Relaxed structures from a DFT study of these cases:
- a 2-atom Zn cluster on bare α-Al2O3(0001)
- a single Zn adatom on bare α-Al2O3(0001)
- a 3-atom Zn cluster on bare α-Al2O3(0001)
- a 4-atom Zn cluster on bare α-Al2O3(0001)
- a 5-atom Zn cluster on bare α-Al2O3(0001)
- a 6-atom Zn cluster on bare α-Al2O3(0001)

They can include metastable forms and reference structures, such as a clean host or a free molecule. Learned potentials proposed many of the starting structures, and made any amorphous part.

A slab (Al56O84Zn), relaxed in r2SCAN+rVV10 with the first 35 atoms held:
141
Lattice="12.5758 0 0 -6.2879 10.891 0 0 0 25.3" pbc="T T F"
Al 0.001 0 2
Al 8.085 1.556 2
Al 3.594 3.112 2
Al -0.897 4.668 2
Al 7.187 6.224 2
Al 2.696 7.78 2
Al -1.796 9.336 2
O 11.002 0.59 2.137
O 1.299 1.069 2.137
O 3.871 1.453 2.137
O 6.511 2.146 2.137
O 9.383 2.625 2.137
O -0.621 3.009 2.137
O 2.019 3.702 2.137
O 4.892 4.181 2.137
O 7.464 4.565 2.137
O -2.472 5.258 2.137
O 0.401 5.737 2.137
O 2.972 6.121 2.137
O 5.612 6.814 2.137
O -4.091 7.293 2.137
O -1.519 7.677 2.137
O 1.121 8.369 2.137
O 3.994 8.848 2.137
O 6.565 9.233 2.137
O -3.37 9.925 2.137
O -0.498 10.404 2.137
O 2.074 10.789 2.137
Al 5.39 1.038 3.002
Al 0.899 2.593 3.002
Al 8.984 4.149 3.002
Al 4.492 5.705 3.002
Al 0.001 7.261 3.002
Al -4.49 8.817 3.002
Al 3.594 10.373 3.002
Al 2.696 0.518 3.285
Al 10.78 2.075 3.283
Al 6.289 3.63 3.284
Al 1.797 5.188 3.284
Al -2.693 6.743 3.284
Al 5.39 8.299 3.283
Al 0.898 9.853 3.284
O 4.277 0.062 4.284
O 6.791 0.561 4.283
O 9.594 0.935 4.282
O -0.214 1.617 4.283
O 2.301 2.116 4.284
O 5.103 2.49 4.283
O 7.871 3.174 4.283
O 10.389 3.672 4.284
O 0.611 4.04 4.279
O 3.378 4.726 4.284
O 5.893 5.228 4.283
O 8.695 5.601 4.281
O -1.113 6.286 4.279
O 1.403 6.783 4.279
O 4.203 7.157 4.28
O 6.97 7.841 4.282
O -3.093 8.342 4.278
O -0.287 8.715 4.279
O 2.483 9.401 4.276
O 4.996 9.897 4.281
O -4.781 10.271 4.283
Al 8.085 1.556 5.178
Al 3.596 3.109 5.179
Al -0.894 4.672 5.172
Al 7.188 6.224 5.177
Al 2.692 7.784 5.17
Al -1.797 9.331 5.177
Al 6.286 10.89 5.178
Al 5.391 1.034 5.585
Al 0.898 2.591 5.577
Al 8.985 4.15 5.583
Al 4.492 5.707 5.579
Al 0.001 7.263 5.602
Al -4.49 8.818 5.583
Al 3.592 10.374 5.583
O 8.374 0.105 6.482
O 11.174 0.477 6.479
O 1.113 0.981 6.487
O 3.883 1.662 6.48
O 6.683 2.033 6.481
O 9.2 2.533 6.481
O -0.598 3.211 6.495
O 2.183 3.586 6.49
O 4.701 4.092 6.487
O 7.475 4.772 6.478
O -2.297 5.145 6.475
O 0.215 5.625 6.46
O 2.985 6.327 6.473
O 5.783 6.698 6.482
O 8.299 7.2 6.478
O -1.519 7.893 6.464
O 1.307 8.266 6.46
O 3.81 8.757 6.477
O 6.577 9.441 6.481
O -3.2 9.813 6.48
O -0.681 10.309 6.484
Al 2.7 0.513 7.478
Al 10.777 2.075 7.481
Al 6.291 3.63 7.478
Al 1.79 5.2 7.454
Al -2.686 6.75 7.471
Al 5.387 8.299 7.475
Al 0.895 9.842 7.481
Al 2.686 7.786 7.746
Al 8.083 1.552 7.76
Al 3.594 3.114 7.764
Al -0.899 4.684 7.75
Al 7.191 6.225 7.758
Al -1.787 9.324 7.761
Al 6.285 10.887 7.761
O 6.964 0.443 8.627
O 9.603 1.142 8.629
O -0.406 1.52 8.626
O 2.476 2.003 8.625
O 5.114 2.697 8.628
O 7.687 3.08 8.626
O -2.012 3.568 8.626
O 3.182 4.645 8.629
O 6.069 5.115 8.624
O 8.713 5.81 8.622
O -1.286 6.211 8.599
O 1.552 6.679 8.585
O 4.205 7.365 8.619
O 6.785 7.748 8.624
O -2.916 8.226 8.628
O -0.274 8.902 8.632
O 2.293 9.301 8.629
O 5.165 9.78 8.626
O -4.769 10.476 8.626
O -2.194 10.854 8.625
Al 0.895 2.589 8.696
O 0.619 4.264 8.654
Al 4.493 5.708 8.736
Al 5.39 1.036 8.762
Al 8.985 4.15 8.762
Al -4.491 8.816 8.762
Al 3.591 10.373 8.764
Al -0.004 7.264 8.991
Zn 0.655 5.652 11.003

A slab (Al56O84Zn), relaxed in r2SCAN+rVV10 with the first 35 atoms held:
141
Lattice="12.5758 0 0 -6.2879 10.891 0 0 0 25.3" pbc="T T F"
Al 0.001 0 2
Al 8.085 1.556 2
Al 3.594 3.112 2
Al -0.897 4.668 2
Al 7.187 6.224 2
Al 2.696 7.78 2
Al -1.796 9.336 2
O 11.002 0.59 2.137
O 1.299 1.069 2.137
O 3.871 1.453 2.137
O 6.511 2.146 2.137
O 9.383 2.625 2.137
O -0.621 3.009 2.137
O 2.019 3.702 2.137
O 4.892 4.181 2.137
O 7.464 4.565 2.137
O -2.472 5.258 2.137
O 0.401 5.737 2.137
O 2.972 6.121 2.137
O 5.612 6.814 2.137
O -4.091 7.293 2.137
O -1.519 7.677 2.137
O 1.121 8.369 2.137
O 3.994 8.848 2.137
O 6.565 9.233 2.137
O -3.37 9.925 2.137
O -0.498 10.404 2.137
O 2.074 10.789 2.137
Al 5.39 1.038 3.002
Al 0.899 2.593 3.002
Al 8.984 4.149 3.002
Al 4.492 5.705 3.002
Al 0.001 7.261 3.002
Al -4.49 8.817 3.002
Al 3.594 10.373 3.002
Al 2.696 0.521 3.284
Al 10.778 2.074 3.284
Al 6.291 3.63 3.286
Al 1.8 5.184 3.283
Al -2.698 6.742 3.282
Al 5.391 8.298 3.284
Al 0.902 9.857 3.285
O 4.274 0.067 4.28
O 6.791 0.561 4.282
O 9.592 0.925 4.277
O -0.213 1.621 4.281
O 2.299 2.122 4.282
O 5.102 2.49 4.284
O 7.868 3.171 4.279
O 10.382 3.667 4.274
O 0.608 4.06 4.292
O 3.377 4.729 4.28
O 5.889 5.229 4.275
O 8.698 5.602 4.275
O -1.105 6.286 4.28
O 1.403 6.786 4.287
O 4.207 7.156 4.278
O 6.976 7.842 4.277
O -3.075 8.341 4.292
O -0.291 8.712 4.287
O 2.473 9.386 4.291
O 4.994 9.893 4.282
O -4.775 10.268 4.283
Al -0.001 0.002 5.175
Al 8.089 1.555 5.18
Al 3.595 3.116 5.18
Al -0.92 4.66 5.17
Al 7.186 6.218 5.167
Al 2.711 7.768 5.188
Al -1.793 9.358 5.186
Al 0.005 7.263 5.529
Al 5.395 1.048 5.591
Al 0.902 2.598 5.588
Al 8.974 4.143 5.609
Al 4.498 5.699 5.588
Al -4.491 8.816 5.582
Al 3.588 10.371 5.589
O -2.28 5.151 6.445
O 8.368 0.1 6.481
O 11.176 0.477 6.474
O 1.117 0.975 6.476
O 3.879 1.661 6.48
O 6.688 2.038 6.487
O 9.197 2.51 6.457
O -0.609 3.229 6.468
O 2.193 3.596 6.484
O 4.709 4.084 6.483
O 7.454 4.777 6.453
O 0.211 5.706 6.545
O 2.993 6.327 6.475
O 5.787 6.704 6.473
O 8.304 7.198 6.463
O -1.467 7.847 6.527
O 1.256 8.234 6.517
O 3.801 8.747 6.48
O 6.578 9.438 6.476
O -3.188 9.798 6.487
O -0.69 10.315 6.473
Al 2.697 0.523 7.479
Al 10.765 2.077 7.47
Al 6.309 3.634 7.488
Al 1.817 5.181 7.507
Al -2.721 6.714 7.451
Al 5.396 8.293 7.474
Al 0.898 9.875 7.5
Al 7.184 6.207 7.742
Al -0.001 0.003 7.754
Al 8.095 1.58 7.767
Al 3.604 3.11 7.761
Al -0.921 4.642 7.757
Al 2.712 7.774 7.785
Al -1.797 9.342 7.787
Al 0.011 7.255 8.312
O 6.971 0.463 8.633
O 9.609 1.138 8.627
O -0.402 1.528 8.616
O 2.475 2.005 8.625
O 5.122 2.697 8.629
O 7.711 3.101 8.637
O 10.52 3.554 8.584
O 0.61 4.242 8.622
O 3.205 4.627 8.639
O 6.071 5.114 8.629
O 8.71 5.767 8.561
O -1.307 6.184 8.649
O 1.583 6.663 8.609
O 4.232 7.358 8.633
O 6.795 7.736 8.614
O -2.924 8.209 8.626
O -0.269 8.915 8.601
O 2.307 9.309 8.621
O 5.173 9.78 8.62
O -4.766 10.474 8.619
O -2.196 10.867 8.635
Al 5.395 1.041 8.793
Al 0.899 2.589 8.784
Al 4.498 5.7 8.795
Al -4.495 8.814 8.762
Al 3.601 10.374 8.784
Al 8.988 4.147 9.081
Zn -2.27 5.685 10.685

A slab (Al56O84Zn), relaxed in PBEsol with the first 35 atoms held:
141
Lattice="12.5758 0 0 -6.2879 10.891 0 0 0 25.3" pbc="T T F"
Al 0.001 0 2
Al 8.085 1.556 2
Al 3.594 3.112 2
Al -0.897 4.668 2
Al 7.187 6.224 2
Al 2.696 7.78 2
Al -1.796 9.336 2
O 11.002 0.59 2.137
O 1.299 1.069 2.137
O 3.871 1.453 2.137
O 6.511 2.146 2.137
O 9.383 2.625 2.137
O -0.621 3.009 2.137
O 2.019 3.702 2.137
O 4.892 4.181 2.137
O 7.464 4.565 2.137
O -2.472 5.258 2.137
O 0.401 5.737 2.137
O 2.972 6.121 2.137
O 5.612 6.814 2.137
O -4.091 7.293 2.137
O -1.519 7.677 2.137
O 1.121 8.369 2.137
O 3.994 8.848 2.137
O 6.565 9.233 2.137
O -3.37 9.925 2.137
O -0.498 10.404 2.137
O 2.074 10.789 2.137
Al 5.39 1.038 3.002
Al 0.899 2.593 3.002
Al 8.984 4.149 3.002
Al 4.492 5.705 3.002
Al 0.001 7.261 3.002
Al -4.49 8.817 3.002
Al 3.594 10.373 3.002
Al 2.696 0.518 3.296
Al 10.78 2.075 3.295
Al 6.289 3.63 3.296
Al 1.797 5.188 3.296
Al -2.693 6.743 3.296
Al 5.39 8.299 3.295
Al 0.898 9.853 3.296
O 4.276 0.063 4.293
O 6.791 0.559 4.292
O 9.596 0.936 4.292
O -0.216 1.619 4.293
O 2.301 2.115 4.293
O 5.105 2.49 4.291
O 7.87 3.175 4.291
O 10.389 3.67 4.294
O 0.614 4.04 4.288
O 3.376 4.728 4.293
O 5.892 5.226 4.292
O 8.697 5.601 4.291
O -1.115 6.288 4.288
O 1.402 6.781 4.289
O 4.205 7.157 4.29
O 6.968 7.843 4.291
O -3.095 8.34 4.287
O -0.285 8.715 4.289
O 2.482 9.402 4.286
O 4.995 9.895 4.29
O -4.779 10.272 4.292
Al 8.086 1.556 5.191
Al 3.597 3.109 5.193
Al -0.892 4.674 5.186
Al 7.187 6.224 5.19
Al 2.691 7.784 5.185
Al -1.797 9.33 5.19
Al 6.286 10.89 5.192
Al 5.392 1.033 5.598
Al 0.898 2.591 5.588
Al 8.986 4.15 5.596
Al 4.49 5.707 5.592
Al 0.001 7.263 5.62
Al -4.491 8.819 5.596
Al 3.593 10.373 5.597
O 8.376 0.104 6.501
O 11.172 0.476 6.498
O 1.114 0.983 6.505
O 3.885 1.66 6.498
O 6.682 2.032 6.498
O 9.201 2.535 6.5
O -0.595 3.209 6.516
O 2.179 3.585 6.512
O 4.703 4.092 6.503
O 7.477 4.77 6.497
O -2.298 5.144 6.496
O 0.216 5.626 6.479
O 2.985 6.325 6.495
O 5.781 6.697 6.5
O 8.299 7.201 6.496
O -1.521 7.892 6.481
O 1.307 8.266 6.479
O 3.812 8.759 6.497
O 6.577 9.44 6.498
O -3.202 9.814 6.498
O -0.68 10.309 6.504
Al 2.7 0.513 7.507
Al 10.777 2.075 7.509
Al 6.29 3.629 7.504
Al 1.788 5.201 7.494
Al -2.686 6.751 7.497
Al 5.387 8.299 7.504
Al 0.896 9.84 7.508
Al 8.083 1.551 7.785
Al 3.593 3.114 7.791
Al -0.896 4.685 7.778
Al 7.191 6.224 7.784
Al 2.685 7.786 7.774
Al -1.787 9.322 7.786
Al 6.286 10.889 7.788
O -1.295 6.207 8.637
O 1.563 6.676 8.63
O 6.972 0.437 8.659
O 9.604 1.151 8.661
O -0.413 1.518 8.658
O 2.482 1.996 8.657
Al 0.896 2.594 8.665
O 5.115 2.704 8.659
O 7.677 3.075 8.657
O -2.005 3.563 8.659
Al 8.983 4.15 8.743
O 0.618 4.276 8.687
O 3.178 4.64 8.658
O 6.077 5.109 8.654
Al 4.494 5.708 8.723
O 8.713 5.82 8.653
O 4.207 7.375 8.652
O 6.776 7.744 8.656
O -2.909 8.22 8.661
O -0.272 8.909 8.665
O 2.285 9.299 8.663
O 5.174 9.776 8.66
O -4.768 10.484 8.658
O -2.202 10.848 8.657
Al 5.39 1.034 8.751
Al -4.491 8.816 8.752
Al 3.592 10.373 8.752
Al -0.002 7.262 9.01
Zn 0.487 5.807 11.195

A slab (Al56O84Zn), relaxed in rev-vdW-DF2 with the first 35 atoms held:
141
Lattice="12.5758 0 0 -6.2879 10.891 0 0 0 25.3" pbc="T T F"
Al 0.001 0 2
Al 8.085 1.556 2
Al 3.594 3.112 2
Al -0.897 4.668 2
Al 7.187 6.224 2
Al 2.696 7.78 2
Al -1.796 9.336 2
O 11.002 0.59 2.137
O 1.299 1.069 2.137
O 3.871 1.453 2.137
O 6.511 2.146 2.137
O 9.383 2.625 2.137
O -0.621 3.009 2.137
O 2.019 3.702 2.137
O 4.892 4.181 2.137
O 7.464 4.565 2.137
O -2.472 5.258 2.137
O 0.401 5.737 2.137
O 2.972 6.121 2.137
O 5.612 6.814 2.137
O -4.091 7.293 2.137
O -1.519 7.677 2.137
O 1.121 8.369 2.137
O 3.994 8.848 2.137
O 6.565 9.233 2.137
O -3.37 9.925 2.137
O -0.498 10.404 2.137
O 2.074 10.789 2.137
Al 5.39 1.038 3.002
Al 0.899 2.593 3.002
Al 8.984 4.149 3.002
Al 4.492 5.705 3.002
Al 0.001 7.261 3.002
Al -4.49 8.817 3.002
Al 3.594 10.373 3.002
Al 2.696 0.518 3.304
Al 10.78 2.075 3.303
Al 6.289 3.631 3.304
Al 1.797 5.187 3.304
Al -2.693 6.743 3.303
Al 5.39 8.298 3.304
Al 0.899 9.853 3.303
O 4.275 0.062 4.301
O 6.793 0.559 4.301
O 9.596 0.936 4.301
O -0.216 1.618 4.301
O 2.301 2.114 4.301
O 5.104 2.491 4.301
O 7.869 3.175 4.301
O 10.386 3.67 4.301
O 0.614 4.043 4.298
O 3.377 4.729 4.301
O 5.894 5.226 4.301
O 8.697 5.603 4.301
O -1.116 6.287 4.299
O 1.403 6.781 4.299
O 4.205 7.159 4.301
O 6.969 7.842 4.301
O -3.092 8.339 4.298
O -0.285 8.715 4.299
O 2.481 9.401 4.297
O 4.996 9.894 4.3
O -4.778 10.271 4.301
Al 0 0 5.201
Al 8.085 1.556 5.201
Al 3.595 3.111 5.201
Al -0.894 4.67 5.198
Al 7.187 6.224 5.201
Al 2.692 7.782 5.197
Al -1.796 9.332 5.199
Al 5.391 1.035 5.615
Al 0.899 2.593 5.613
Al 8.985 4.15 5.614
Al 4.491 5.706 5.614
Al 0.001 7.261 5.628
Al -4.491 8.817 5.615
Al 3.594 10.373 5.614
O 8.372 0.102 6.518
O 11.175 0.479 6.517
O 1.117 0.975 6.518
O 3.881 1.658 6.516
O 6.683 2.035 6.516
O 9.201 2.532 6.518
O -0.609 3.212 6.52
O 2.19 3.59 6.52
O 4.709 4.087 6.518
O 7.474 4.77 6.517
O -2.3 5.147 6.517
O 0.218 5.63 6.503
O 2.981 6.325 6.516
O 5.785 6.703 6.516
O 8.303 7.199 6.517
O -1.52 7.888 6.504
O 1.303 8.265 6.503
O 3.812 8.756 6.517
O 6.574 9.438 6.517
O -3.199 9.815 6.517
O -0.679 10.309 6.517
Al 2.698 0.516 7.518
Al 10.781 2.077 7.519
Al 6.289 3.63 7.519
Al 1.789 5.193 7.515
Al -2.686 6.746 7.516
Al 5.388 8.298 7.518
Al 0.897 9.844 7.517
Al 0.001 0 7.803
Al 8.085 1.554 7.803
Al 3.592 3.114 7.804
Al -0.893 4.677 7.8
Al 7.189 6.224 7.804
Al 2.686 7.78 7.798
Al -1.79 9.326 7.801
O 6.97 0.442 8.685
O 9.605 1.147 8.686
O -0.404 1.521 8.686
O 2.48 1.999 8.685
O 5.113 2.701 8.685
O 7.681 3.077 8.684
O -2.008 3.562 8.686
O 0.621 4.263 8.694
O 3.185 4.635 8.688
O 6.071 5.113 8.684
O 8.71 5.815 8.686
O -1.292 6.2 8.672
O 1.567 6.673 8.67
O 4.21 7.37 8.683
O 6.781 7.745 8.686
O -2.909 8.224 8.691
O -0.273 8.911 8.677
O 2.289 9.299 8.69
O 5.174 9.78 8.686
O -4.768 10.481 8.686
O -2.199 10.851 8.684
Al 5.39 1.035 8.831
Al 0.899 2.595 8.82
Al 8.985 4.149 8.825
Al 4.49 5.706 8.829
Al -4.49 8.816 8.833
Al 3.593 10.372 8.829
Al 0.001 7.262 9.008
Zn 0.114 6.873 11.729

A slab (Al56O84Zn2), relaxed in r2SCAN+rVV10 with the first 35 atoms held:
142
Lattice="12.5758 0 0 -6.2879 10.891 0 0 0 25.3" pbc="T T F"
Al 0.001 0 2
Al 8.085 1.556 2
Al 3.594 3.112 2
Al -0.897 4.668 2
Al 7.187 6.224 2
Al 2.696 7.78 2
Al -1.796 9.336 2
O 11.002 0.59 2.137
O 1.299 1.069 2.137
O 3.871 1.453 2.137
O 6.511 2.146 2.137
O 9.383 2.625 2.137
O -0.621 3.009 2.137
O 2.019 3.702 2.137
O 4.892 4.181 2.137
O 7.464 4.565 2.137
O -2.472 5.258 2.137
O 0.401 5.737 2.137
O 2.972 6.121 2.137
O 5.612 6.814 2.137
O -4.091 7.293 2.137
O -1.519 7.677 2.137
O 1.121 8.369 2.137
O 3.994 8.848 2.137
O 6.565 9.233 2.137
O -3.37 9.925 2.137
O -0.498 10.404 2.137
O 2.074 10.789 2.137
Al 5.39 1.038 3.002
Al 0.899 2.593 3.002
Al 8.984 4.149 3.002
Al 4.492 5.705 3.002
Al 0.001 7.261 3.002
Al -4.49 8.817 3.002
Al 3.594 10.373 3.002
Al 2.694 0.517 3.286
Al 10.782 2.068 3.282
Al 6.284 3.63 3.282
Al 1.801 5.186 3.284
Al -2.692 6.749 3.28
Al 5.392 8.302 3.285
Al 0.898 9.854 3.284
O 4.28 0.066 4.275
O 6.787 0.556 4.277
O 9.585 0.95 4.296
O -0.215 1.622 4.279
O 2.301 2.12 4.281
O 5.105 2.49 4.279
O 7.874 3.17 4.286
O 10.387 3.677 4.28
O 0.618 4.048 4.281
O 3.388 4.729 4.282
O 5.913 5.222 4.297
O 8.69 5.593 4.277
O -1.117 6.274 4.291
O 1.4 6.782 4.286
O 4.21 7.153 4.282
O 6.968 7.848 4.272
O -3.088 8.336 4.276
O -0.29 8.706 4.281
O 2.478 9.4 4.284
O 4.985 9.906 4.275
O -4.779 10.272 4.277
Al 12.573 0 5.179
Al 8.057 1.543 5.191
Al 3.599 3.109 5.18
Al -0.877 4.655 5.18
Al 7.188 6.255 5.181
Al 2.702 7.78 5.177
Al -1.803 9.34 5.174
Al 8.988 4.149 5.494
Al 5.378 1.029 5.591
Al 0.909 2.584 5.59
Al 4.502 5.699 5.593
Al 0.001 7.263 5.581
Al -4.496 8.833 5.616
Al 3.597 10.378 5.593
O 8.293 7.176 6.436
O 6.551 9.454 6.446
O -3.176 9.82 6.449
O 8.371 0.121 6.482
O 11.172 0.49 6.481
O 1.115 0.972 6.475
O 3.875 1.659 6.481
O 6.679 2.018 6.471
O 9.202 2.61 6.54
O -0.602 3.222 6.467
O 2.198 3.594 6.477
O 4.719 4.079 6.485
O -2.343 5.126 6.51
O 0.196 5.647 6.5
O 2.985 6.325 6.475
O 5.808 6.683 6.477
O -1.51 7.869 6.476
O 1.292 8.253 6.48
O 3.811 8.752 6.476
O -0.684 10.3 6.474
O 7.563 4.725 6.563
Al -2.73 6.792 7.428
Al 2.682 0.492 7.489
Al 10.804 2.059 7.514
Al 6.272 3.609 7.52
Al 1.809 5.181 7.482
Al 5.424 8.307 7.487
Al 0.884 9.847 7.476
Al 8.062 1.531 7.8
Al 3.587 3.101 7.76
Al -0.883 4.645 7.767
Al 7.197 6.269 7.803
Al 2.712 7.78 7.753
Al -1.832 9.333 7.761
Al -6.267 10.868 7.764
Al 8.953 4.106 8.127
O 6.943 0.424 8.638
O 9.603 1.123 8.621
O -0.387 1.514 8.633
O 2.472 1.997 8.628
O 5.096 2.685 8.641
O 7.671 3.068 8.602
O -2.041 3.573 8.588
O 0.63 4.242 8.634
O 3.202 4.634 8.623
O 6.073 5.128 8.625
O 8.755 5.777 8.607
O 1.587 6.667 8.619
O 4.228 7.362 8.618
O 6.826 7.797 8.595
O -2.976 8.229 8.575
O -0.299 8.912 8.617
O 2.29 9.299 8.618
O 5.166 9.783 8.626
O -4.759 10.444 8.598
O -2.203 10.853 8.632
O -1.299 6.191 8.652
Al 5.376 1.029 8.807
Al 0.904 2.582 8.813
Al 4.498 5.705 8.789
Al 0.021 7.268 8.759
Al 3.593 10.361 8.791
Al -4.502 8.848 9.212
Zn -2.528 5.988 10.454
Zn -3.785 7.872 11.368

A slab (Al56O84Zn2), relaxed in r2SCAN+rVV10 with the first 35 atoms held:
142
Lattice="12.5758 0 0 -6.2879 10.891 0 0 0 25.3" pbc="T T F"
Al 0.001 0 2
Al 8.085 1.556 2
Al 3.594 3.112 2
Al -0.897 4.668 2
Al 7.187 6.224 2
Al 2.696 7.78 2
Al -1.796 9.336 2
O 11.002 0.59 2.137
O 1.299 1.069 2.137
O 3.871 1.453 2.137
O 6.511 2.146 2.137
O 9.383 2.625 2.137
O -0.621 3.009 2.137
O 2.019 3.702 2.137
O 4.892 4.181 2.137
O 7.464 4.565 2.137
O -2.472 5.258 2.137
O 0.401 5.737 2.137
O 2.972 6.121 2.137
O 5.612 6.814 2.137
O -4.091 7.293 2.137
O -1.519 7.677 2.137
O 1.121 8.369 2.137
O 3.994 8.848 2.137
O 6.565 9.233 2.137
O -3.37 9.925 2.137
O -0.498 10.404 2.137
O 2.074 10.789 2.137
Al 5.39 1.038 3.002
Al 0.899 2.593 3.002
Al 8.984 4.149 3.002
Al 4.492 5.705 3.002
Al 0.001 7.261 3.002
Al -4.49 8.817 3.002
Al 3.594 10.373 3.002
Al 2.695 0.52 3.283
Al 10.781 2.075 3.283
Al 6.289 3.631 3.282
Al 1.797 5.185 3.283
Al -2.694 6.742 3.282
Al 5.391 8.299 3.283
Al 0.899 9.854 3.282
O 4.277 0.063 4.284
O 6.79 0.56 4.284
O 9.595 0.933 4.283
O -0.216 1.619 4.28
O 2.3 2.115 4.28
O 5.103 2.49 4.283
O 7.868 3.175 4.284
O 10.379 3.673 4.278
O 0.613 4.046 4.28
O 3.382 4.735 4.279
O 5.893 5.228 4.283
O 8.696 5.601 4.283
O -1.113 6.286 4.283
O 1.402 6.784 4.284
O 4.206 7.158 4.284
O 6.971 7.842 4.283
O -3.09 8.338 4.284
O -0.285 8.713 4.284
O 2.48 9.399 4.284
O 4.995 9.895 4.283
O -4.776 10.263 4.278
Al 0.005 0.002 5.173
Al 8.086 1.557 5.176
Al 3.589 3.115 5.172
Al -0.898 4.663 5.172
Al 7.187 6.223 5.176
Al 2.696 7.78 5.176
Al -1.796 9.335 5.176
Al 5.388 1.039 5.579
Al 0.899 2.593 5.602
Al 8.984 4.149 5.581
Al 4.492 5.705 5.58
Al 0 7.258 5.58
Al -4.491 8.817 5.581
Al 3.597 10.374 5.581
O 8.375 0.104 6.478
O 11.176 0.478 6.477
O 1.114 0.958 6.457
O 3.882 1.66 6.477
O 6.682 2.032 6.48
O 9.198 2.532 6.479
O -0.625 3.225 6.457
O 2.208 3.597 6.457
O 4.709 4.091 6.48
O 7.474 4.772 6.478
O -2.303 5.146 6.478
O 0.216 5.643 6.477
O 2.986 6.327 6.482
O 5.785 6.7 6.479
O 8.3 7.199 6.478
O -1.507 7.883 6.479
O 1.294 8.254 6.479
O 3.809 8.756 6.478
O 6.578 9.436 6.48
O -3.198 9.81 6.48
O -0.683 10.313 6.48
Al 2.683 0.527 7.472
Al 10.795 2.08 7.475
Al 6.285 3.631 7.477
Al 1.793 5.171 7.474
Al -2.692 6.738 7.476
Al 5.392 8.303 7.477
Al 0.9 9.854 7.476
Al 0.008 0.015 7.755
Al 8.09 1.557 7.758
Al 3.577 3.112 7.753
Al -0.89 4.655 7.753
Al 7.187 6.223 7.758
Al 2.694 7.777 7.759
Al -1.799 9.337 7.759
O 6.967 0.448 8.618
O 9.61 1.143 8.619
O -0.384 1.54 8.606
O 2.45 2.01 8.598
O 5.103 2.699 8.62
O 7.683 3.079 8.621
O -2.015 3.559 8.625
O 0.626 4.23 8.601
O 3.191 4.633 8.631
O 6.067 5.115 8.621
O 8.706 5.808 8.621
O -1.295 6.183 8.618
O 1.576 6.665 8.621
O 4.216 7.367 8.62
O 6.787 7.747 8.621
O -2.915 8.225 8.621
O -0.277 8.919 8.619
O 2.297 9.304 8.619
O 5.176 9.789 8.619
O -4.768 10.479 8.627
O -2.202 10.863 8.619
Al 5.389 1.039 8.714
Al 8.984 4.148 8.732
Al 4.491 5.705 8.718
Al 0 7.258 8.725
Al -4.491 8.818 8.728
Al 3.598 10.374 8.731
Al 0.895 2.594 8.997
Zn 1.397 2.676 11.585
Zn 2.638 2.854 13.991
